Relaxed structures from a DFT study of interstitial H next to interstitial H in InGaAs2 (P-4m2); In and Ga in alternate (001) planes (the real alloy is mostly random)

They can include metastable forms, forms that only their symmetry keeps from distorting, and reference structures, such as a clean host or a free molecule. Many lattices were held, and may come from another functional. Learned potentials proposed many of the starting structures, and made any amorphous part.

A supercell with the defect (108 As, 54 Ga, 2 H and 54 In atoms), relaxed in r2SCAN:
218
Lattice="12.459 -12.459 0 12.459 12.459 0 0 0 17.7673" pbc="T T T"
In 8.307 -8.305 -0.001
In 16.612 -8.304 0
In 4.15 -4.151 0.002
In 16.615 -4.151 0.002
In -0.001 0.002 0
In 4.15 0.002 0.002
In 8.295 0.013 0.002
In 12.47 0.012 0.003
In 16.614 0.002 0.002
In 20.765 0.002 0
In 8.305 4.158 -0.002
In 12.459 4.158 -0.002
In 16.612 4.155 0
In 8.307 8.309 0
In 12.459 8.309 0
H 10.376 -2.208 0.35
As 12.459 -10.382 1.608
As 8.303 -6.232 1.612
As 12.463 -6.233 1.611
As 16.613 -6.228 1.609
As 4.142 -2.074 1.61
As 8.258 -2.075 1.63
As 12.507 -2.076 1.631
As 16.623 -2.074 1.611
As 20.768 -2.074 1.608
As 4.152 2.079 1.608
As 8.303 2.086 1.612
As 12.462 2.085 1.612
As 16.613 2.079 1.609
As 20.765 2.078 1.608
As 8.306 6.233 1.608
As 12.459 6.232 1.608
As 16.611 6.231 1.609
As 12.456 10.385 1.608
Ga 10.383 -6.233 2.96
Ga 14.539 -6.235 2.966
Ga 6.203 -2.081 2.983
Ga 10.383 -2.076 2.974
Ga 14.562 -2.081 2.983
Ga 18.696 -2.08 2.962
Ga 2.076 2.072 2.962
Ga 6.226 2.075 2.966
Ga 10.382 2.077 2.962
Ga 14.539 2.075 2.966
Ga 18.689 2.073 2.962
Ga 22.842 2.073 2.961
Ga 6.231 6.227 2.962
Ga 10.382 6.227 2.961
Ga 14.535 6.227 2.962
Ga 18.685 6.224 2.965
Ga 10.383 10.38 2.961
Ga 14.528 10.379 2.962
As 10.383 -8.308 4.316
As 14.537 -8.311 4.318
As 6.22 -4.161 4.326
As 10.383 -4.157 4.319
As 14.545 -4.161 4.326
As 18.691 -4.155 4.316
As 2.074 -0.003 4.316
As 6.22 0.003 4.325
As 10.382 0.003 4.32
As 14.545 0.002 4.325
As 18.69 -0.002 4.316
As 22.842 -0.002 4.315
As 18.687 4.148 4.318
As 6.229 4.153 4.318
As 10.382 4.152 4.317
As 14.536 4.153 4.318
As 10.383 8.304 4.316
As 14.534 8.304 4.316
In 12.458 -12.457 5.923
In 8.306 -8.304 5.923
In 12.459 -8.305 5.923
In 8.303 -4.152 5.924
In 12.462 -4.152 5.924
In 16.619 -4.154 5.93
In 4.146 0.005 5.93
In 8.302 0.003 5.924
In 12.463 0.003 5.925
In 16.619 0.005 5.93
In 20.766 0.002 5.923
In 4.153 4.155 5.926
In 8.306 4.156 5.924
In 12.459 4.156 5.924
In 16.612 4.155 5.925
In 8.307 8.308 5.923
In 12.458 8.308 5.923
In 16.605 8.305 5.93
As 12.459 -10.381 7.531
As 8.306 -6.228 7.531
As 12.459 -6.229 7.531
As 16.613 -6.229 7.534
As 4.151 -2.074 7.532
As 8.306 -2.074 7.531
As 12.459 -2.075 7.531
As 16.614 -2.074 7.532
As 20.765 -2.074 7.531
As 4.152 2.08 7.534
As 8.306 2.079 7.531
As 12.459 2.079 7.531
As 16.613 2.08 7.533
As 20.765 2.078 7.53
As 8.306 6.232 7.531
As 12.459 6.232 7.531
As 16.611 6.23 7.534
As 12.459 10.385 7.531
Ga 10.382 -6.234 8.884
Ga 14.535 -6.233 8.884
Ga 6.228 -2.079 8.883
Ga 10.383 -2.08 8.883
Ga 14.537 -2.08 8.883
Ga 18.69 -2.079 8.885
Ga 2.076 2.073 8.884
Ga 6.229 2.073 8.884
Ga 10.382 2.074 8.883
Ga 14.536 2.073 8.883
Ga 18.689 2.073 8.883
Ga 22.841 2.072 8.883
Ga 6.23 6.227 8.884
Ga 10.383 6.228 8.883
Ga 14.535 6.227 8.884
Ga 18.689 6.226 8.883
Ga 10.383 10.379 8.884
Ga 14.534 10.38 8.885
As 10.382 -8.31 10.236
As 14.537 -8.309 10.235
As 6.229 -4.155 10.237
As 10.382 -4.156 10.237
As 14.536 -4.155 10.237
As 18.689 -4.155 10.238
As 2.076 -0.002 10.238
As 6.229 -0.002 10.237
As 10.382 -0.002 10.237
As 14.536 -0.002 10.237
As 18.689 -0.002 10.238
As 22.841 -0.002 10.238
As 18.687 4.15 10.235
As 6.228 4.152 10.235
As 10.382 4.153 10.236
As 14.537 4.152 10.235
As 10.382 8.304 10.238
As 14.535 8.304 10.238
In 12.462 -8.311 11.838
In 4.153 -4.15 11.844
In 8.305 -4.155 11.843
In 12.46 -4.155 11.843
In 16.612 -4.15 11.844
In 20.765 -4.149 11.845
In 0 0.001 11.845
In 4.152 0.002 11.844
In 8.306 0.004 11.843
In 12.459 0.004 11.842
In 16.612 0.002 11.844
In 20.765 0.002 11.845
In 20.762 4.148 11.838
In 4.153 4.155 11.842
In 8.303 4.163 11.837
In 12.462 4.162 11.837
In 16.612 4.155 11.842
In 12.459 8.309 11.845
As 8.301 -6.237 13.443
As 12.464 -6.237 13.443
As 8.303 -2.075 13.449
As 12.462 -2.075 13.449
As 8.3 2.087 13.442
As 12.465 2.087 13.442
As 12.459 -10.382 13.452
As 16.614 -6.228 13.45
As 4.152 -2.074 13.452
As 16.613 -2.074 13.452
As 20.765 -2.074 13.453
As 4.151 2.08 13.45
As 16.614 2.08 13.451
As 20.765 2.077 13.453
As 8.306 6.233 13.452
As 12.459 6.233 13.452
As 16.61 6.231 13.45
As 12.459 10.385 13.453
Ga 10.383 -6.255 14.787
Ga 14.537 -6.236 14.801
Ga 6.228 -2.079 14.806
Ga 10.383 -2.084 14.794
Ga 14.537 -2.079 14.806
Ga 18.689 -2.079 14.806
Ga 2.076 2.073 14.805
Ga 6.227 2.077 14.802
Ga 10.382 2.104 14.78
Ga 14.538 2.077 14.803
Ga 18.689 2.073 14.805
Ga 22.841 2.067 14.806
Ga 6.23 6.228 14.805
Ga 10.383 6.234 14.805
Ga 14.535 6.227 14.805
Ga 18.687 6.223 14.801
Ga 10.382 10.38 14.805
Ga 14.535 10.379 14.806
As 10.383 -4.204 16.138
As 10.383 0.047 16.136
As 10.382 -8.318 16.158
As 14.536 -8.309 16.159
As 6.222 -4.158 16.156
As 14.544 -4.158 16.156
As 18.69 -4.155 16.16
As 2.075 -0.002 16.16
As 6.223 0.001 16.157
As 14.541 0.001 16.157
As 18.689 -0.002 16.16
As 22.841 -0.005 16.16
As 6.229 4.152 16.159
As 10.382 4.162 16.158
As 14.536 4.152 16.159
As 18.688 4.15 16.16
As 10.383 8.307 16.16
As 14.535 8.304 16.16
H 10.386 -1.922 17.428
In 12.458 -8.306 17.766
In 8.295 -4.162 17.764
In 12.471 -4.162 17.765
